Relaxed structures from a DFT study of (benzene)(1,3-cyclohexadiene)ruthenium adsorbed on β-Si3N4(0001) with 6.0 NH2 and 6.0 NH per nm²

They can include metastable forms and reference structures, such as a clean host or a free molecule. Learned potentials proposed many of the starting structures, and made any amorphous part.

A slab (C12H59N69RuSi45), relaxed in r2SCAN+rVV10 with the first 60 atoms held:
186
Lattice="13.1581 0 0 -6.5791 11.3953 0 0 0 30" pbc="T T F"
H 10.907 0.976 5
H 6.859 1.361 5
H 1.971 1.461 5
H 4.328 4.775 5
H 0.28 5.159 5
H 8.55 5.26 5
H -2.251 8.573 5
H 6.859 8.957 5
H 1.971 9.058 5
H 4.546 1.866 5.36
H -0.657 2.727 5.36
H 9.268 3.005 5.359
H -2.033 5.664 5.36
H 5.922 6.525 5.36
H 2.689 6.803 5.359
H 4.546 9.463 5.36
H -0.657 10.323 5.36
H -3.89 10.602 5.359
N 8.772 0 6.197
Si 10.487 0.212 6.197
Si 7.731 1.379 6.197
Si 1.52 2.207 6.197
N -0.203 2.392 6.197
N 4.609 2.426 6.197
N 8.752 2.779 6.197
N 2.193 3.798 6.197
Si 3.908 4.011 6.197
Si 1.152 5.177 6.197
Si 8.099 6.006 6.197
N -1.97 6.225 6.197
N 6.376 6.191 6.197
N 2.173 6.577 6.197
N -4.386 7.597 6.197
Si -2.672 7.809 6.197
Si 7.731 8.975 6.197
Si 1.52 9.804 6.197
N -0.203 9.989 6.197
N 4.609 10.023 6.197
N -4.406 10.375 6.197
N 4.386 0 7.649
N 10.985 1.02 7.649
N 1.97 1.372 7.649
N 6.782 1.406 7.649
Si 5.059 1.591 7.649
Si -1.152 2.42 7.649
Si 9.251 3.586 7.649
N -2.193 3.799 7.649
N 4.406 4.818 7.649
N 0.203 5.205 7.649
N 8.549 5.171 7.649
Si -1.52 5.389 7.649
Si 5.427 6.218 7.649
Si 2.672 7.384 7.649
N 4.386 7.597 7.649
N -2.173 8.617 7.649
N 1.97 8.969 7.649
N 6.782 9.003 7.649
Si 5.059 9.188 7.649
Si -1.152 10.017 7.649
Si -3.908 11.183 7.649
N 8.772 0 9.131
Si 10.493 0.201 9.103
Si 7.738 1.39 9.102
Si 1.505 2.207 9.101
N -0.219 2.392 9.095
N 4.618 2.413 9.095
N 8.76 2.792 9.094
N 2.193 3.798 9.131
Si 3.914 3.998 9.102
Si 1.159 5.188 9.102
Si 8.085 6.006 9.103
N -1.961 6.212 9.096
N 6.36 6.189 9.095
N 2.181 6.59 9.095
N -4.386 7.596 9.131
Si -2.665 7.797 9.101
Si 7.738 8.986 9.101
Si 1.506 9.805 9.102
N -0.219 9.989 9.096
N 4.617 10.01 9.095
N -4.398 10.388 9.094
N 10.991 1.002 10.557
N 1.951 1.375 10.553
N 6.796 1.419 10.556
Si 5.077 1.589 10.558
Si -1.162 2.408 10.558
Si 9.248 3.6 10.556
N -2.192 3.798 10.649
N 4.409 4.802 10.556
N 0.216 5.218 10.557
N 8.533 5.173 10.556
Si -1.503 5.385 10.557
Si 5.416 6.206 10.557
Si 2.666 7.4 10.556
N -2.168 8.6 10.556
N 1.952 8.973 10.556
N 6.793 9.013 10.555
Si 5.073 9.184 10.557
Si -1.162 10.005 10.558
Si -3.912 11.197 10.556
N 4.386 0.001 10.655
N 4.385 7.596 10.651
N -0.156 2.421 11.939
N 4.565 2.457 11.94
N 8.755 2.724 11.938
N 6.421 6.212 11.939
N -2.012 6.251 11.941
N 2.169 6.527 11.939
N -0.158 10.012 11.941
N 4.564 10.05 11.94
N -4.401 10.308 11.933
Si 10.478 0.228 12.021
Si 7.727 1.362 12.018
Si 1.539 2.211 12.016
Si 3.896 4.029 12.02
Si 1.143 5.162 12.021
Si 8.116 6.001 12.021
Si -2.683 7.82 12.015
Si 7.719 8.95 12.017
Si 1.538 9.804 12.02
N 2.193 3.801 12.184
N 8.773 7.591 12.182
N 2.194 11.393 12.18
H 4.12 1.823 12.604
H 9.512 2.677 12.62
H -0.496 3.098 12.621
H -2.432 5.617 12.622
H 2.925 6.488 12.621
H 6.082 6.886 12.625
H 4.146 9.417 12.622
H -3.636 10.242 12.604
H -0.49 10.699 12.619
N 10.912 1.137 13.425
N 6.722 1.288 13.42
N 2.122 1.357 13.392
N 4.329 4.93 13.429
N 0.145 5.085 13.431
N 8.679 5.172 13.429
N -2.247 8.726 13.43
N 6.717 8.874 13.422
N 2.099 8.976 13.43
H 1.851 0.387 13.472
H 11.891 1.343 13.559
H 6.051 2.031 13.552
H 8.372 4.22 13.564
H 5.302 5.133 13.599
H -0.524 5.825 13.581
H 1.783 8.027 13.572
H -1.262 8.91 13.566
H 6.045 9.616 13.551
H 10.491 0.808 14.284
H 7.194 1.059 14.283
H 2.048 1.819 14.289
H 3.834 4.688 14.275
H 0.627 4.833 14.282
H 8.611 5.708 14.283
H -2.677 8.372 14.274
H 7.22 8.689 14.28
H 2.048 9.516 14.282
H -2.424 11.343 14.543
H -6.311 11.372 14.882
H 4.13 2.377 15.066
H 0.207 2.211 15.43
C 4.339 0.286 15.554
C 0.066 0.103 15.948
C 4.32 1.658 15.854
H 5.668 11.028 16.128
C 0.035 1.591 16.316
H -2.071 9.679 16.376
H -5.242 9.759 16.431
C -2.033 10.738 16.598
H -0.954 1.882 16.695
C -5.446 10.781 16.75
Ru 2.853 0.631 17.195
C 4.505 2.095 17.197
C 1.091 1.892 17.364
H 4.436 3.149 17.433
H 1.254 2.951 17.557
C -1.797 11.172 17.925
C 4.765 1.158 18.225
C -5.333 11.032 18.157
C 1.223 1.022 18.495
H -1.641 10.445 18.713
H -5.14 10.266 18.9
H 4.906 1.497 19.244
H 1.398 1.365 19.509

A slab (C12H59N69RuSi45), relaxed in r2SCAN+rVV10 with the first 60 atoms held:
186
Lattice="13.1581 0 0 -6.5791 11.3953 0 0 0 30" pbc="T T F"
H 10.907 0.976 5
H 6.859 1.361 5
H 1.971 1.461 5
H 4.328 4.775 5
H 0.28 5.159 5
H 8.55 5.26 5
H -2.251 8.573 5
H 6.859 8.957 5
H 1.971 9.058 5
H 4.546 1.866 5.36
H -0.657 2.727 5.36
H 9.268 3.005 5.359
H -2.033 5.664 5.36
H 5.922 6.525 5.36
H 2.689 6.803 5.359
H 4.546 9.463 5.36
H -0.657 10.323 5.36
H -3.89 10.602 5.359
N 8.772 0 6.197
Si 10.487 0.212 6.197
Si 7.731 1.379 6.197
Si 1.52 2.207 6.197
N -0.203 2.392 6.197
N 4.609 2.426 6.197
N 8.752 2.779 6.197
N 2.193 3.798 6.197
Si 3.908 4.011 6.197
Si 1.152 5.177 6.197
Si 8.099 6.006 6.197
N -1.97 6.225 6.197
N 6.376 6.191 6.197
N 2.173 6.577 6.197
N -4.386 7.597 6.197
Si -2.672 7.809 6.197
Si 7.731 8.975 6.197
Si 1.52 9.804 6.197
N -0.203 9.989 6.197
N 4.609 10.023 6.197
N -4.406 10.375 6.197
N 4.386 0 7.649
N 10.985 1.02 7.649
N 1.97 1.372 7.649
N 6.782 1.406 7.649
Si 5.059 1.591 7.649
Si -1.152 2.42 7.649
Si 9.251 3.586 7.649
N -2.193 3.799 7.649
N 4.406 4.818 7.649
N 0.203 5.205 7.649
N 8.549 5.171 7.649
Si -1.52 5.389 7.649
Si 5.427 6.218 7.649
Si 2.672 7.384 7.649
N 4.386 7.597 7.649
N -2.173 8.617 7.649
N 1.97 8.969 7.649
N 6.782 9.003 7.649
Si 5.059 9.188 7.649
Si -1.152 10.017 7.649
Si -3.908 11.183 7.649
N 8.772 0 9.131
Si 10.493 0.2 9.102
Si 7.738 1.39 9.102
Si 1.506 2.208 9.102
N -0.22 2.392 9.095
N 4.617 2.413 9.095
N 8.76 2.792 9.095
N 2.192 3.799 9.131
Si 3.913 3.999 9.102
Si 1.159 5.19 9.101
Si 8.085 6.006 9.101
N -1.963 6.211 9.094
N 6.36 6.189 9.096
N 2.181 6.59 9.095
N -4.387 7.597 9.132
Si -2.666 7.798 9.101
Si 7.737 8.988 9.103
Si 1.506 9.804 9.102
N -0.219 9.989 9.095
N 4.617 10.01 9.095
N -4.399 10.389 9.095
N 10.99 1.002 10.556
N 1.954 1.377 10.556
N 6.795 1.42 10.556
Si 5.075 1.588 10.556
Si -1.162 2.406 10.558
Si 9.246 3.601 10.558
N 4.411 4.8 10.557
N 0.215 5.22 10.553
N 8.531 5.174 10.556
Si -1.505 5.386 10.555
Si 5.415 6.206 10.557
Si 2.667 7.399 10.557
N 4.386 7.596 10.649
N -2.17 8.603 10.555
N 1.952 8.972 10.557
N 6.793 9.016 10.556
Si 5.073 9.183 10.556
Si -1.163 10.007 10.557
Si -3.912 11.199 10.557
N 4.386 0.001 10.651
N -2.192 3.798 10.655
N -0.155 2.416 11.939
N 4.568 2.455 11.939
N 8.75 2.727 11.941
N 6.42 6.214 11.941
N -2.031 6.254 11.933
N 2.175 6.522 11.939
N -0.157 10.015 11.94
N 4.561 10.048 11.938
N -4.41 10.325 11.939
Si 10.474 0.225 12.019
Si 7.722 1.362 12.02
Si 1.541 2.208 12.02
Si 3.899 4.026 12.021
Si 1.145 5.159 12.016
Si 8.114 6.01 12.016
Si -2.688 7.832 12.017
Si 7.718 8.963 12.021
Si 1.538 9.804 12.021
N 8.77 0 12.181
N 2.195 3.798 12.184
N 8.767 7.599 12.183
H 4.155 1.819 12.621
H 9.511 2.671 12.618
H -0.481 3.118 12.604
H -2.47 5.624 12.604
H 2.932 6.477 12.621
H 6.081 6.894 12.622
H 4.141 9.416 12.62
H -3.656 10.281 12.624
H -0.496 10.693 12.622
N 10.913 1.132 13.42
N 6.723 1.291 13.43
N 2.105 1.383 13.428
N 4.331 4.928 13.431
N 0.113 5.082 13.391
N 8.682 5.178 13.43
N -2.252 8.738 13.422
N 6.719 8.889 13.429
N 2.108 8.974 13.425
H -0.593 5.801 13.466
H 1.795 0.438 13.598
H 11.892 1.342 13.552
H 6.06 2.039 13.572
H 8.348 4.234 13.565
H 5.307 5.138 13.581
H 1.797 8.022 13.559
H -1.272 8.948 13.552
H 6.048 9.632 13.564
H 10.479 0.836 14.283
H 7.217 1.065 14.282
H 2.143 1.932 14.274
H 3.873 4.636 14.282
H 0.552 4.924 14.289
H 8.593 5.727 14.275
H -2.665 8.397 14.28
H 7.216 8.68 14.283
H 2.032 9.502 14.284
H -2.135 4.008 14.563
H -0.14 7.369 14.87
H 0.015 2.859 15.05
H 1.817 6.314 15.465
C -1.913 3.677 15.569
C -0.695 3.035 15.849
C 0.047 7.485 15.939
H 0.111 8.568 16.118
C 1.352 6.785 16.337
H 9.418 4.485 16.419
H -2.101 7.222 16.375
C 10.332 3.943 16.626
C -1.117 6.909 16.721
H 2.089 7.51 16.711
C -0.384 2.656 17.186
Ru -0.875 4.809 17.2
H 0.578 2.21 17.408
C 1.08 5.737 17.401
H 1.921 5.083 17.623
C 10.621 3.527 17.949
C -0.984 6.708 18.134
C -1.316 2.869 18.228
C 0.23 6.062 18.508
H 9.921 3.738 18.748
H -1.763 6.922 18.857
H -1.072 2.578 19.242
H 0.422 5.757 19.531

A slab (C12H59N69RuSi45), relaxed in r2SCAN+rVV10 with the first 60 atoms held:
186
Lattice="13.1581 0 0 -6.5791 11.3953 0 0 0 30" pbc="T T F"
H 10.907 0.976 5
H 6.859 1.361 5
H 1.971 1.461 5
H 4.328 4.775 5
H 0.28 5.159 5
H 8.55 5.26 5
H -2.251 8.573 5
H 6.859 8.957 5
H 1.971 9.058 5
H 4.546 1.866 5.36
H -0.657 2.727 5.36
H 9.268 3.005 5.359
H -2.033 5.664 5.36
H 5.922 6.525 5.36
H 2.689 6.803 5.359
H 4.546 9.463 5.36
H -0.657 10.323 5.36
H -3.89 10.602 5.359
N 8.772 0 6.197
Si 10.487 0.212 6.197
Si 7.731 1.379 6.197
Si 1.52 2.207 6.197
N -0.203 2.392 6.197
N 4.609 2.426 6.197
N 8.752 2.779 6.197
N 2.193 3.798 6.197
Si 3.908 4.011 6.197
Si 1.152 5.177 6.197
Si 8.099 6.006 6.197
N -1.97 6.225 6.197
N 6.376 6.191 6.197
N 2.173 6.577 6.197
N -4.386 7.597 6.197
Si -2.672 7.809 6.197
Si 7.731 8.975 6.197
Si 1.52 9.804 6.197
N -0.203 9.989 6.197
N 4.609 10.023 6.197
N -4.406 10.375 6.197
N 4.386 0 7.649
N 10.985 1.02 7.649
N 1.97 1.372 7.649
N 6.782 1.406 7.649
Si 5.059 1.591 7.649
Si -1.152 2.42 7.649
Si 9.251 3.586 7.649
N -2.193 3.799 7.649
N 4.406 4.818 7.649
N 0.203 5.205 7.649
N 8.549 5.171 7.649
Si -1.52 5.389 7.649
Si 5.427 6.218 7.649
Si 2.672 7.384 7.649
N 4.386 7.597 7.649
N -2.173 8.617 7.649
N 1.97 8.969 7.649
N 6.782 9.003 7.649
Si 5.059 9.188 7.649
Si -1.152 10.017 7.649
Si -3.908 11.183 7.649
N 8.772 0 9.132
Si 10.493 0.2 9.103
Si 7.738 1.391 9.101
Si 1.505 2.208 9.102
N -0.22 2.392 9.095
N 4.617 2.413 9.094
N 8.76 2.792 9.094
N 2.192 3.798 9.132
Si 3.913 3.999 9.102
Si 1.158 5.189 9.102
Si 8.085 6.006 9.103
N -1.962 6.212 9.095
N 6.36 6.189 9.096
N 2.181 6.59 9.094
N -4.386 7.597 9.132
Si -2.665 7.798 9.102
Si 7.738 8.987 9.103
Si 1.506 9.805 9.102
N -0.219 9.989 9.095
N 4.617 10.01 9.095
N -4.398 10.389 9.095
N 10.99 1.001 10.557
N 1.95 1.376 10.556
N 6.796 1.423 10.554
Si 5.076 1.588 10.555
Si -1.165 2.408 10.556
Si 9.246 3.6 10.557
N -2.194 3.799 10.648
N 4.41 4.802 10.556
N 0.214 5.22 10.556
N 8.53 5.174 10.558
Si -1.505 5.386 10.556
Si 5.416 6.207 10.557
Si 2.667 7.4 10.555
N 4.386 7.597 10.65
N -2.168 8.6 10.557
N 1.952 8.973 10.556
N 6.795 9.015 10.557
Si 5.074 9.184 10.557
Si -1.162 10.005 10.557
Si -3.912 11.199 10.557
N 4.387 0 10.652
N -0.159 2.424 11.936
N 4.546 2.454 11.931
N 8.758 2.72 11.938
N 6.421 6.217 11.941
N -2.018 6.251 11.939
N 2.173 6.522 11.935
N -0.156 10.014 11.94
N 4.563 10.048 11.94
N -4.404 10.319 11.937
Si 10.479 0.227 12.024
Si 7.727 1.359 12.018
Si 1.533 2.21 12.018
Si 3.89 4.029 12.017
Si 1.14 5.162 12.02
Si 8.115 6.005 12.022
Si -2.683 7.823 12.017
Si 7.722 8.958 12.021
Si 1.54 9.802 12.023
N 2.188 3.8 12.187
N -4.387 7.596 12.187
N 2.194 11.392 12.189
H 4.106 1.818 12.597
H 9.517 2.672 12.619
H -0.501 3.098 12.619
H -2.437 5.617 12.62
H 2.927 6.485 12.62
H 6.08 6.893 12.623
H 4.148 9.415 12.623
H -3.652 10.278 12.623
H -0.484 10.71 12.609
N 10.925 1.133 13.424
N 6.684 1.306 13.385
N 2.096 1.373 13.42
H 6.011 2.056 13.446
N 4.333 4.922 13.429
N 0.14 5.094 13.428
N 8.676 5.171 13.429
N -2.236 8.723 13.432
N 6.723 8.891 13.43
N 2.098 8.962 13.425
H 1.783 0.423 13.559
H 11.904 1.343 13.55
H 8.371 4.216 13.556
H 5.308 5.132 13.586
H -0.529 5.837 13.568
H 1.781 8.012 13.557
H -1.248 8.904 13.556
H 6.056 9.638 13.564
H 10.494 0.832 14.286
H 7.068 1.077 14.29
H 2.067 1.901 14.281
H 3.854 4.663 14.278
H 0.626 4.861 14.283
H 8.606 5.699 14.287
H -2.65 8.356 14.279
H 7.222 8.684 14.285
H 2.059 9.492 14.285
H -1.906 11.377 14.617
H 8.623 0.035 15.02
H 4.719 2.421 15.124
H 8.499 2.278 15.533
C 4.478 0.33 15.623
C 4.506 1.706 15.909
C 8.761 0.192 16.095
H 3.162 11.152 16.339
C 8.728 1.689 16.427
H -2.287 9.732 16.46
H 0.911 9.832 16.532
C -2.329 10.793 16.672
H 9.712 2.036 16.771
C 1.096 10.854 16.861
C 4.297 2.155 17.245
Ru 5.94 0.686 17.285
C 7.68 1.963 17.488
H 4.374 3.211 17.474
H 7.498 3.019 17.684
C -2.58 11.241 17.991
C 4.01 1.231 18.277
C 0.959 11.096 18.267
C 7.55 1.084 18.612
H -2.752 10.523 18.784
H 0.765 10.325 19.005
H 3.853 1.581 19.289
H 7.357 1.421 19.625

A slab (C12H59N69RuSi45), relaxed in r2SCAN+rVV10 with the first 60 atoms held:
186
Lattice="13.1581 0 0 -6.5791 11.3953 0 0 0 30" pbc="T T F"
H 10.907 0.976 5
H 6.859 1.361 5
H 1.971 1.461 5
H 4.328 4.775 5
H 0.28 5.159 5
H 8.55 5.26 5
H -2.251 8.573 5
H 6.859 8.957 5
H 1.971 9.058 5
H 4.546 1.866 5.36
H -0.657 2.727 5.36
H 9.268 3.005 5.359
H -2.033 5.664 5.36
H 5.922 6.525 5.36
H 2.689 6.803 5.359
H 4.546 9.463 5.36
H -0.657 10.323 5.36
H -3.89 10.602 5.359
N 8.772 0 6.197
Si 10.487 0.212 6.197
Si 7.731 1.379 6.197
Si 1.52 2.207 6.197
N -0.203 2.392 6.197
N 4.609 2.426 6.197
N 8.752 2.779 6.197
N 2.193 3.798 6.197
Si 3.908 4.011 6.197
Si 1.152 5.177 6.197
Si 8.099 6.006 6.197
N -1.97 6.225 6.197
N 6.376 6.191 6.197
N 2.173 6.577 6.197
N -4.386 7.597 6.197
Si -2.672 7.809 6.197
Si 7.731 8.975 6.197
Si 1.52 9.804 6.197
N -0.203 9.989 6.197
N 4.609 10.023 6.197
N -4.406 10.375 6.197
N 4.386 0 7.649
N 10.985 1.02 7.649
N 1.97 1.372 7.649
N 6.782 1.406 7.649
Si 5.059 1.591 7.649
Si -1.152 2.42 7.649
Si 9.251 3.586 7.649
N -2.193 3.799 7.649
N 4.406 4.818 7.649
N 0.203 5.205 7.649
N 8.549 5.171 7.649
Si -1.52 5.389 7.649
Si 5.427 6.218 7.649
Si 2.672 7.384 7.649
N 4.386 7.597 7.649
N -2.173 8.617 7.649
N 1.97 8.969 7.649
N 6.782 9.003 7.649
Si 5.059 9.188 7.649
Si -1.152 10.017 7.649
Si -3.908 11.183 7.649
N 8.772 0.001 9.131
Si 10.493 0.2 9.102
Si 7.737 1.391 9.102
Si 1.506 2.208 9.102
N -0.219 2.392 9.095
N 4.616 2.412 9.095
N 8.76 2.792 9.095
N 2.193 3.799 9.131
Si 3.915 3.998 9.101
Si 1.159 5.189 9.102
Si 8.085 6.006 9.102
N -1.963 6.211 9.095
N 6.361 6.191 9.094
N 2.181 6.59 9.095
N -4.386 7.597 9.132
Si -2.665 7.798 9.102
Si 7.738 8.988 9.103
Si 1.506 9.805 9.102
N -0.219 9.989 9.095
N 4.617 10.01 9.095
N -4.399 10.39 9.096
N 10.991 1.002 10.557
N 1.952 1.377 10.558
N 6.794 1.423 10.556
Si 5.074 1.589 10.558
Si -1.164 2.408 10.557
Si 9.246 3.6 10.558
N 4.414 4.8 10.553
N 0.214 5.217 10.556
N 8.532 5.173 10.557
Si -1.505 5.385 10.556
Si 5.416 6.208 10.555
Si 2.666 7.401 10.556
N 4.386 7.597 10.65
N -2.169 8.601 10.556
N 1.953 8.974 10.555
N 6.796 9.02 10.558
Si 5.075 9.184 10.557
Si -1.162 10.006 10.556
Si -3.912 11.199 10.557
N 4.386 0.001 10.65
N 10.964 3.798 10.65
N -0.16 2.42 11.941
N 4.553 2.453 11.94
N 8.755 2.721 11.942
N 6.428 6.233 11.934
N -2.016 6.253 11.938
N 2.169 6.526 11.938
N -0.156 10.014 11.937
N 4.565 10.047 11.942
N -4.404 10.327 11.943
Si 10.479 0.224 12.019
Si 7.725 1.356 12.018
Si 1.534 2.212 12.019
Si 3.891 4.031 12.016
Si 1.14 5.164 12.02
Si 8.121 6.012 12.017
Si -2.678 7.826 12.021
Si 7.725 8.964 12.021
Si 1.537 9.803 12.02
N 2.188 3.801 12.183
N -4.383 7.602 12.185
N 2.196 11.393 12.18
H 4.115 1.819 12.609
H 9.523 2.658 12.612
H -0.499 3.101 12.62
H -2.425 5.622 12.626
H 2.934 6.467 12.611
H 6.102 6.933 12.6
H 4.139 9.414 12.619
H -3.644 10.276 12.621
H -0.493 10.692 12.621
N 10.913 1.129 13.428
N 6.711 1.274 13.412
N 2.095 1.386 13.436
N 4.34 4.963 13.387
N 0.14 5.088 13.43
N 8.68 5.176 13.425
N -2.239 8.728 13.428
N 6.724 8.884 13.427
N 2.103 8.975 13.424
H 6.009 1.992 13.511
H 8.415 4.207 13.526
H 5.307 5.237 13.473
H 1.787 0.43 13.556
H 11.893 1.335 13.564
H -0.517 5.843 13.571
H 1.803 8.022 13.571
H -1.259 8.932 13.566
H 6.042 9.616 13.567
H 10.481 0.803 14.281
H 7.184 1.096 14.287
H 1.96 1.92 14.285
H 3.944 4.728 14.287
H 0.643 4.877 14.28
H 8.581 5.69 14.289
H -2.674 8.407 14.282
H 7.206 8.654 14.284
H 2.073 9.509 14.281
H 4.531 7.243 14.685
H 6.498 3.847 14.876
H 2.517 6.228 15.095
H 4.314 2.691 15.193
C 4.215 7.427 15.714
H 4.138 8.519 15.814
C 6.162 3.589 15.872
C 2.865 6.756 15.988
C 4.922 2.951 16.052
H 2.091 7.502 16.218
H 6.285 7.191 16.442
C 5.261 6.904 16.678
H 7.874 4.487 16.864
C 6.943 3.952 17.004
C 2.984 5.78 17.144
Ru 4.94 4.837 17.266
H 2.114 5.142 17.298
C 4.454 2.681 17.369
H 3.475 2.239 17.51
C 4.944 6.796 18.072
C 6.499 3.635 18.311
C 3.685 6.177 18.328
C 5.253 2.991 18.493
H 5.625 7.054 18.875
H 7.096 3.916 19.169
H 3.359 5.94 19.335
H 4.888 2.778 19.49

The free adsorbate (C12H14Ru), relaxed in r2SCAN+rVV10:
27
C12H14Ru
Ru 0.401 -0.066 0.254
C 2.367 -0.855 0.958
C 2.34 0.536 1.211
C 2.012 1.431 0.166
C 1.784 0.951 -1.158
C 1.834 -0.432 -1.409
C 2.103 -1.339 -0.347
H 2.571 -1.552 1.761
H 2.512 0.913 2.211
H 1.919 2.489 0.373
H 1.531 1.642 -1.95
H 1.608 -0.811 -2.397
H 2.082 -2.405 -0.534
C -2.327 -0.523 -1.07
C -2.346 0.954 -0.656
C -1.34 1.203 0.45
C -1.244 0.295 1.553
C -1.23 -1.078 1.172
C -1.312 -1.287 -0.243
H -3.32 -0.975 -0.953
H -2.07 -0.622 -2.127
H -2.104 1.594 -1.508
H -3.349 1.253 -0.323
H -1.164 2.252 0.679
H -1.087 0.603 2.581
H -1.06 -1.869 1.893
H -1.113 -2.3 -0.587
